Relaxed structures from a DFT study of Co(CO)(NO) adsorbed on Co/Si-terminated CoSi(100)

They can include metastable forms and reference structures, such as a clean host or a free molecule. Learned potentials proposed many of the starting structures, and made any amorphous part.

A slab (CCo49NO2Si48), relaxed in rev-vdW-DF2 with the first 48 atoms held:
101
Lattice="12.4992 0 0 -3.1248 9.3744 0 0 0 25" pbc="T T F"
Co 0 2.219 6
Co 6.25 2.219 6
Co 3.125 5.344 6
Co 9.374 5.344 6
Co 0 8.469 6
Co 6.25 8.469 6
Si 0.983 0 6.055
Si 7.232 0 6.055
Si 4.107 3.125 6.055
Si 10.357 3.125 6.055
Si 0.983 6.25 6.055
Si 7.232 6.25 6.055
Si 4.687 0.58 6.874
Si 10.937 0.58 6.874
Co 2.468 1.562 6.929
Co 8.718 1.562 6.929
Si 1.562 3.704 6.874
Si 7.812 3.704 6.874
Co -0.657 4.687 6.929
Co 5.593 4.687 6.929
Si -1.562 6.829 6.874
Si 4.687 6.829 6.874
Co 2.468 7.812 6.929
Co 8.718 7.812 6.929
Co 4.687 2.468 8.21
Co 10.937 2.468 8.21
Co 1.562 5.593 8.21
Co 7.812 5.593 8.21
Co -1.562 8.718 8.21
Co 4.687 8.718 8.21
Si 0.58 1.562 8.264
Si 6.829 1.562 8.264
Si 3.704 4.687 8.264
Si 9.954 4.687 8.264
Si 0.58 7.812 8.264
Si 6.829 7.812 8.264
Co 5.344 0 9.139
Co 11.594 0 9.139
Si 3.125 0.983 9.084
Si 9.374 0.983 9.084
Co 2.219 3.125 9.139
Co 8.469 3.125 9.139
Si 0 4.107 9.084
Si 6.25 4.107 9.084
Co -0.906 6.25 9.139
Co 5.344 6.25 9.139
Si 3.125 7.232 9.084
Si 9.374 7.232 9.084
Co 0.014 2.218 10.422
Co 6.265 2.212 10.428
Co 3.132 5.338 10.428
Co 9.383 5.358 10.431
Co 0.022 8.455 10.415
Co 6.262 8.469 10.425
Si 4.112 3.127 10.486
Si 10.356 3.143 10.482
Si 0.982 6.239 10.499
Si 7.23 6.266 10.511
Si -2.131 9.351 10.464
Si 4.109 9.364 10.499
Si 4.704 0.561 11.3
Si 10.935 0.576 11.297
Co 2.512 1.53 11.283
Co 8.726 1.543 11.302
Si 1.566 3.692 11.335
Si 7.811 3.706 11.3
Co -0.647 4.667 11.328
Co 5.602 4.662 11.309
Si -1.564 6.815 11.31
Si 4.698 6.817 11.305
Co 2.491 7.776 11.314
Co 8.708 7.837 11.354
Si 0.638 1.49 12.621
Co 4.729 2.486 12.605
Co 10.947 2.465 12.583
Co 1.584 5.603 12.627
Co 7.856 5.62 12.626
Co -1.512 8.72 12.58
Co 4.754 8.73 12.629
Si 6.846 1.548 12.837
Si 0.609 7.79 12.838
Si 3.707 4.645 12.856
Si 9.977 4.679 12.853
Si 6.904 7.809 12.966
Si 9.413 0.964 13.437
Co 8.445 3.081 13.409
Co -0.939 6.231 13.435
Co 5.332 6.193 13.397
Co 2.221 9.311 13.402
Si 3.233 0.923 13.463
Co 2.205 3.028 13.456
Si 6.334 4.07 13.463
Si 3.218 7.175 13.47
Si 9.449 7.219 13.515
Co 11.655 0 13.638
Si 0.03 4.127 13.562
Co 0.069 2.11 14.675
N 11.701 0.642 15.336
C 1.166 2.653 15.92
O 11.359 0.233 16.407
O 1.936 3.017 16.706

A slab (CCo49NO2Si48), relaxed in rev-vdW-DF2 with the first 48 atoms held:
101
Lattice="12.4992 0 0 -3.1248 9.3744 0 0 0 25" pbc="T T F"
Co 0 2.219 6
Co 6.25 2.219 6
Co 3.125 5.344 6
Co 9.374 5.344 6
Co 0 8.469 6
Co 6.25 8.469 6
Si 0.983 0 6.055
Si 7.232 0 6.055
Si 4.107 3.125 6.055
Si 10.357 3.125 6.055
Si 0.983 6.25 6.055
Si 7.232 6.25 6.055
Si 4.687 0.58 6.874
Si 10.937 0.58 6.874
Co 2.468 1.562 6.929
Co 8.718 1.562 6.929
Si 1.562 3.704 6.874
Si 7.812 3.704 6.874
Co -0.657 4.687 6.929
Co 5.593 4.687 6.929
Si -1.562 6.829 6.874
Si 4.687 6.829 6.874
Co 2.468 7.812 6.929
Co 8.718 7.812 6.929
Co 4.687 2.468 8.21
Co 10.937 2.468 8.21
Co 1.562 5.593 8.21
Co 7.812 5.593 8.21
Co -1.562 8.718 8.21
Co 4.687 8.718 8.21
Si 0.58 1.562 8.264
Si 6.829 1.562 8.264
Si 3.704 4.687 8.264
Si 9.954 4.687 8.264
Si 0.58 7.812 8.264
Si 6.829 7.812 8.264
Co 5.344 0 9.139
Co 11.594 0 9.139
Si 3.125 0.983 9.084
Si 9.374 0.983 9.084
Co 2.219 3.125 9.139
Co 8.469 3.125 9.139
Si 0 4.107 9.084
Si 6.25 4.107 9.084
Co -0.906 6.25 9.139
Co 5.344 6.25 9.139
Si 3.125 7.232 9.084
Si 9.374 7.232 9.084
Co 0.014 2.217 10.427
Co 6.265 2.216 10.426
Co 3.13 5.348 10.43
Co 9.383 5.333 10.429
Co 0.013 8.468 10.425
Co 6.268 8.468 10.419
Si 4.106 3.132 10.495
Si 10.359 3.129 10.492
Si 7.235 6.238 10.492
Si 0.978 6.255 10.5
Si -2.136 9.372 10.497
Si 4.116 9.364 10.471
Si 4.685 0.573 11.309
Si 10.966 0.562 11.292
Co 2.487 1.541 11.317
Co 8.749 1.546 11.313
Si 1.562 3.7 11.306
Si 7.816 3.682 11.334
Co -0.649 4.659 11.316
Co 5.596 4.679 11.31
Si -1.559 6.81 11.305
Si 4.679 6.832 11.296
Co 2.475 7.809 11.319
Co 8.739 7.771 11.305
Co 4.716 2.488 12.611
Co 10.98 2.474 12.608
Co 1.597 5.626 12.617
Co 7.829 5.566 12.613
Co -1.511 8.726 12.611
Co 4.74 8.743 12.592
Si 6.865 1.506 12.686
Si 6.879 7.774 12.836
Si 0.615 1.544 12.851
Si 9.965 4.621 12.892
Si 3.712 4.702 12.853
Si 0.62 7.809 12.879
Si 9.536 0.857 13.448
Co 2.2 3.082 13.409
Co -0.924 6.191 13.405
Co 5.29 6.28 13.415
Co 8.497 9.294 13.388
Co 5.343 0.003 13.45
Si 3.204 0.956 13.485
Si 0.088 4.073 13.473
Si 6.181 4.219 13.533
Si 3.188 7.244 13.492
Si 9.466 7.159 13.466
Co 8.539 2.918 13.595
Co 6.496 2.405 14.745
N 8.111 2.882 15.35
C 5.319 2.378 16.063
O 8.666 3.154 16.372
O 4.52 2.405 16.896

A slab (CCo49NO2Si48), relaxed in rev-vdW-DF2 with the first 48 atoms held:
101
Lattice="12.4992 0 0 -3.1248 9.3744 0 0 0 25" pbc="T T F"
Co 0 2.219 6
Co 6.25 2.219 6
Co 3.125 5.344 6
Co 9.374 5.344 6
Co 0 8.469 6
Co 6.25 8.469 6
Si 0.983 0 6.055
Si 7.232 0 6.055
Si 4.107 3.125 6.055
Si 10.357 3.125 6.055
Si 0.983 6.25 6.055
Si 7.232 6.25 6.055
Si 4.687 0.58 6.874
Si 10.937 0.58 6.874
Co 2.468 1.562 6.929
Co 8.718 1.562 6.929
Si 1.562 3.704 6.874
Si 7.812 3.704 6.874
Co -0.657 4.687 6.929
Co 5.593 4.687 6.929
Si -1.562 6.829 6.874
Si 4.687 6.829 6.874
Co 2.468 7.812 6.929
Co 8.718 7.812 6.929
Co 4.687 2.468 8.21
Co 10.937 2.468 8.21
Co 1.562 5.593 8.21
Co 7.812 5.593 8.21
Co -1.562 8.718 8.21
Co 4.687 8.718 8.21
Si 0.58 1.562 8.264
Si 6.829 1.562 8.264
Si 3.704 4.687 8.264
Si 9.954 4.687 8.264
Si 0.58 7.812 8.264
Si 6.829 7.812 8.264
Co 5.344 0 9.139
Co 11.594 0 9.139
Si 3.125 0.983 9.084
Si 9.374 0.983 9.084
Co 2.219 3.125 9.139
Co 8.469 3.125 9.139
Si 0 4.107 9.084
Si 6.25 4.107 9.084
Co -0.906 6.25 9.139
Co 5.344 6.25 9.139
Si 3.125 7.232 9.084
Si 9.374 7.232 9.084
Co 0.017 2.212 10.426
Co 6.256 2.232 10.432
Co 3.136 5.337 10.422
Co 9.396 5.355 10.427
Co 0.013 8.46 10.428
Co 6.263 8.461 10.416
Si 7.226 0.006 10.475
Si 4.104 3.131 10.511
Si 10.366 3.126 10.489
Si 0.988 6.241 10.502
Si 7.241 6.246 10.482
Si -2.142 9.373 10.506
Si 4.687 0.567 11.309
Si 10.953 0.587 11.291
Co 2.477 1.525 11.326
Co 8.722 1.553 11.276
Si 1.577 3.685 11.31
Si 7.82 3.699 11.297
Co -0.623 4.647 11.316
Si -1.536 6.811 11.303
Si 4.682 6.816 11.305
Co 2.486 7.784 11.313
Co 8.736 7.815 11.347
Co 5.587 4.703 11.362
Co 4.721 2.481 12.627
Co 10.972 2.452 12.612
Co 1.641 5.608 12.63
Co 7.878 5.591 12.585
Co -1.541 8.701 12.628
Co 4.718 8.735 12.585
Si 6.81 7.806 12.671
Si 6.852 1.542 12.844
Si 10.005 4.637 12.842
Si 0.594 1.505 12.912
Si 3.76 4.673 12.919
Si 0.604 7.793 12.854
Si 9.375 0.987 13.421
Co 2.212 3.061 13.407
Co 8.448 3.084 13.418
Co -0.876 6.165 13.4
Co 2.213 9.31 13.419
Si 3.206 0.923 13.48
Si 0.113 4.042 13.471
Si 6.352 4.026 13.466
Si 9.513 7.067 13.508
Si 3.223 7.201 13.476
Co 5.43 6.176 13.602
Co 8.407 9.279 13.575
Co 7.605 7.35 14.725
C 5.929 6.265 15.289
N 8.114 8.949 15.33
O 11.269 0.1 16.404
O 6.345 6.321 16.399

A slab (CCo49NO2Si48), relaxed in rev-vdW-DF2 with the first 48 atoms held:
101
Lattice="12.4992 0 0 -3.1248 9.3744 0 0 0 25" pbc="T T F"
Co 0 2.219 6
Co 6.25 2.219 6
Co 3.125 5.344 6
Co 9.374 5.344 6
Co 0 8.469 6
Co 6.25 8.469 6
Si 0.983 0 6.055
Si 7.232 0 6.055
Si 4.107 3.125 6.055
Si 10.357 3.125 6.055
Si 0.983 6.25 6.055
Si 7.232 6.25 6.055
Si 4.687 0.58 6.874
Si 10.937 0.58 6.874
Co 2.468 1.562 6.929
Co 8.718 1.562 6.929
Si 1.562 3.704 6.874
Si 7.812 3.704 6.874
Co -0.657 4.687 6.929
Co 5.593 4.687 6.929
Si -1.562 6.829 6.874
Si 4.687 6.829 6.874
Co 2.468 7.812 6.929
Co 8.718 7.812 6.929
Co 4.687 2.468 8.21
Co 10.937 2.468 8.21
Co 1.562 5.593 8.21
Co 7.812 5.593 8.21
Co -1.562 8.718 8.21
Co 4.687 8.718 8.21
Si 0.58 1.562 8.264
Si 6.829 1.562 8.264
Si 3.704 4.687 8.264
Si 9.954 4.687 8.264
Si 0.58 7.812 8.264
Si 6.829 7.812 8.264
Co 5.344 0 9.139
Co 11.594 0 9.139
Si 3.125 0.983 9.084
Si 9.374 0.983 9.084
Co 2.219 3.125 9.139
Co 8.469 3.125 9.139
Si 0 4.107 9.084
Si 6.25 4.107 9.084
Co -0.906 6.25 9.139
Co 5.344 6.25 9.139
Si 3.125 7.232 9.084
Si 9.374 7.232 9.084
Co 0.008 2.212 10.422
Co 6.263 2.216 10.427
Co 3.136 5.338 10.425
Co 9.383 5.354 10.431
Co 0.025 8.462 10.414
Co 6.264 8.472 10.424
Si 4.11 3.135 10.489
Si 10.354 3.139 10.482
Si 0.986 6.237 10.496
Si 7.23 6.269 10.512
Si -2.127 9.348 10.46
Si 4.111 9.365 10.497
Si 4.714 0.555 11.295
Si 10.93 0.578 11.311
Co 2.506 1.542 11.306
Co 8.723 1.544 11.301
Si 1.575 3.691 11.326
Si 7.807 3.708 11.304
Co -0.65 4.667 11.32
Co 5.601 4.664 11.313
Si -1.567 6.816 11.307
Si 4.698 6.813 11.306
Co 2.495 7.769 11.31
Co 8.707 7.841 11.354
Si 0.62 1.478 12.601
Co 4.727 2.474 12.595
Co 10.936 2.488 12.591
Co 1.582 5.571 12.619
Co 7.849 5.629 12.627
Co -1.507 8.717 12.577
Co 4.753 8.726 12.623
Si 6.845 1.549 12.84
Si 9.961 4.692 12.85
Si 0.619 7.771 12.837
Si 3.717 4.633 12.924
Si 6.906 7.818 12.979
Si 9.397 0.962 13.438
Co 8.439 3.083 13.417
Co -0.945 6.238 13.434
Co 5.333 6.197 13.399
Co 2.236 9.295 13.395
Si 3.267 0.876 13.458
Co 2.278 2.949 13.54
Si -0.019 4.135 13.534
Si 6.327 4.074 13.467
Si 3.221 7.159 13.466
Si 9.444 7.226 13.517
Co 11.639 0.006 13.653
Co 0.19 2.112 14.629
N 11.668 0.766 15.285
C 1.949 2.896 15.296
O 11.224 0.692 16.402
O 1.978 3.015 16.466

A slab (CCo49NO2Si48), relaxed in rev-vdW-DF2 with the first 48 atoms held:
101
Lattice="12.4992 0 0 -3.1248 9.3744 0 0 0 25" pbc="T T F"
Co 0 2.219 6
Co 6.25 2.219 6
Co 3.125 5.344 6
Co 9.374 5.344 6
Co 0 8.469 6
Co 6.25 8.469 6
Si 0.983 0 6.055
Si 7.232 0 6.055
Si 4.107 3.125 6.055
Si 10.357 3.125 6.055
Si 0.983 6.25 6.055
Si 7.232 6.25 6.055
Si 4.687 0.58 6.874
Si 10.937 0.58 6.874
Co 2.468 1.562 6.929
Co 8.718 1.562 6.929
Si 1.562 3.704 6.874
Si 7.812 3.704 6.874
Co -0.657 4.687 6.929
Co 5.593 4.687 6.929
Si -1.562 6.829 6.874
Si 4.687 6.829 6.874
Co 2.468 7.812 6.929
Co 8.718 7.812 6.929
Co 4.687 2.468 8.21
Co 10.937 2.468 8.21
Co 1.562 5.593 8.21
Co 7.812 5.593 8.21
Co -1.562 8.718 8.21
Co 4.687 8.718 8.21
Si 0.58 1.562 8.264
Si 6.829 1.562 8.264
Si 3.704 4.687 8.264
Si 9.954 4.687 8.264
Si 0.58 7.812 8.264
Si 6.829 7.812 8.264
Co 5.344 0 9.139
Co 11.594 0 9.139
Si 3.125 0.983 9.084
Si 9.374 0.983 9.084
Co 2.219 3.125 9.139
Co 8.469 3.125 9.139
Si 0 4.107 9.084
Si 6.25 4.107 9.084
Co -0.906 6.25 9.139
Co 5.344 6.25 9.139
Si 3.125 7.232 9.084
Si 9.374 7.232 9.084
Co 0.013 2.216 10.424
Co 6.272 2.213 10.42
Co 3.134 5.343 10.415
Co 9.387 5.334 10.429
Co 0.01 8.481 10.43
Co 6.265 8.46 10.425
Si 0.979 0.009 10.509
Si 4.116 3.117 10.485
Si 10.359 3.115 10.502
Si 7.234 6.237 10.502
Si 0.977 6.262 10.473
Si 4.114 9.372 10.49
Si 4.696 0.577 11.301
Si 10.953 0.561 11.307
Co 8.749 1.526 11.312
Co 2.461 1.581 11.344
Si 1.558 3.695 11.302
Si 7.822 3.683 11.311
Co -0.642 4.657 11.315
Co 5.625 4.663 11.316
Si -1.559 6.817 11.306
Si 4.707 6.828 11.305
Co 2.478 7.799 11.293
Co 8.731 7.773 11.318
Co 4.758 2.477 12.591
Co 11.012 2.477 12.625
Co 1.575 5.614 12.573
Co 7.846 5.585 12.631
Co -1.521 8.733 12.621
Co 4.726 8.732 12.611
Si 3.681 4.731 12.656
Si 6.867 1.536 12.836
Si 9.981 4.66 12.845
Si 0.608 7.79 12.84
Si 0.651 1.559 12.946
Si 6.841 7.759 12.862
Co 8.487 3.05 13.408
Co -0.909 6.185 13.419
Co 2.201 9.325 13.416
Co 8.466 9.306 13.399
Si 3.224 0.919 13.456
Si 9.484 0.925 13.466
Si 0.095 4.07 13.48
Co 5.271 6.194 13.468
Si 3.171 7.22 13.461
Si 9.465 7.174 13.472
Co 2.292 3.102 13.627
Si 6.373 4.014 13.551
Co 4.349 4.053 14.685
N 2.798 3.323 15.344
C 4.905 5.173 15.902
O 2.321 3.124 16.421
O 5.273 5.946 16.684

A slab (CCo49NO2Si48), relaxed in rev-vdW-DF2 with the first 48 atoms held:
101
Lattice="12.4992 0 0 -3.1248 9.3744 0 0 0 25" pbc="T T F"
Co 0 2.219 6
Co 6.25 2.219 6
Co 3.125 5.344 6
Co 9.374 5.344 6
Co 0 8.469 6
Co 6.25 8.469 6
Si 0.983 0 6.055
Si 7.232 0 6.055
Si 4.107 3.125 6.055
Si 10.357 3.125 6.055
Si 0.983 6.25 6.055
Si 7.232 6.25 6.055
Si 4.687 0.58 6.874
Si 10.937 0.58 6.874
Co 2.468 1.562 6.929
Co 8.718 1.562 6.929
Si 1.562 3.704 6.874
Si 7.812 3.704 6.874
Co -0.657 4.687 6.929
Co 5.593 4.687 6.929
Si -1.562 6.829 6.874
Si 4.687 6.829 6.874
Co 2.468 7.812 6.929
Co 8.718 7.812 6.929
Co 4.687 2.468 8.21
Co 10.937 2.468 8.21
Co 1.562 5.593 8.21
Co 7.812 5.593 8.21
Co -1.562 8.718 8.21
Co 4.687 8.718 8.21
Si 0.58 1.562 8.264
Si 6.829 1.562 8.264
Si 3.704 4.687 8.264
Si 9.954 4.687 8.264
Si 0.58 7.812 8.264
Si 6.829 7.812 8.264
Co 5.344 0 9.139
Co 11.594 0 9.139
Si 3.125 0.983 9.084
Si 9.374 0.983 9.084
Co 2.219 3.125 9.139
Co 8.469 3.125 9.139
Si 0 4.107 9.084
Si 6.25 4.107 9.084
Co -0.906 6.25 9.139
Co 5.344 6.25 9.139
Si 3.125 7.232 9.084
Si 9.374 7.232 9.084
Co 0.01 2.213 10.425
Co 6.256 2.216 10.416
Co 9.386 5.336 10.421
Co 3.129 5.355 10.428
Co 0.013 8.468 10.42
Co 6.286 8.471 10.414
Si 4.1 3.143 10.48
Si 10.355 3.121 10.51
Si 7.234 6.241 10.489
Si 0.98 6.266 10.515
Si -2.137 9.366 10.498
Si 4.127 9.354 10.456
Si 4.672 0.579 11.296
Si 10.973 0.565 11.289
Co 2.474 1.543 11.305
Si 1.557 3.705 11.302
Si 7.811 3.697 11.32
Co -0.652 4.654 11.32
Co 5.594 4.676 11.313
Si -1.547 6.811 11.302
Si 4.679 6.817 11.299
Co 8.744 7.766 11.305
Co 8.754 1.544 11.361
Co 2.456 7.843 11.355
Si 6.833 1.472 12.573
Co 4.683 2.483 12.585
Co 10.953 2.457 12.641
Co 1.602 5.619 12.63
Co 7.839 5.59 12.607
Co -1.484 8.727 12.618
Co 4.744 8.707 12.551
Si 0.603 1.552 12.845
Si 6.871 7.785 12.842
Si 9.974 4.646 12.914
Si 3.717 4.693 12.857
Si 0.658 7.811 12.964
Co 2.197 3.079 13.412
Co -0.906 6.194 13.396
Co 5.303 6.244 13.422
Co 8.525 9.288 13.372
Si 9.563 0.822 13.544
Si 3.181 0.962 13.458
Si 0.079 4.061 13.47
Si 6.232 4.15 13.52
Si 3.197 7.243 13.522
Si 9.485 7.157 13.453
Co 5.381 0.016 13.604
Co 8.411 3.119 13.586
Co 6.408 2.1 14.618
N 8.13 2.037 14.995
O 8.841 0.876 15.15
C 5.471 0.572 15.408
O 5.171 0.312 16.514
